Relaxed crystal structures

Pt3Ge4IrSe4 (P1), relaxed in r2SCAN+rVV10:
{"group": "P1", "cell": {"a": 6.024, "b": 6.055, "c": 6.005, "alpha": 89.82, "beta": 90.21, "gamma": 90.2}, "sites": [["Pt", "1a", 0.9908, 0.2598, 0], ["Pt", "1a", 0.0059, 0.7425, 0.4978], ["Ir", "1a", 0.4938, 0.7498, -0.0008], ["Pt", "1a", 0.5073, 0.26, 0.4977], ["Ge", "1a", 0.126, 0.6313, 0.119], ["Ge", "1a", 0.8796, 0.3751, 0.6211], ["Ge", "1a", 0.6172, 0.384, 0.118], ["Ge", "1a", 0.3823, 0.6304, 0.6275], ["Se", "1a", 0.1147, 0.1383, 0.387], ["Se", "1a", 0.8777, 0.8628, 0.8879], ["Se", "1a", 0.6124, 0.864, 0.3804], ["Se", "1a", 0.3851, 0.1341, 0.8893]]}
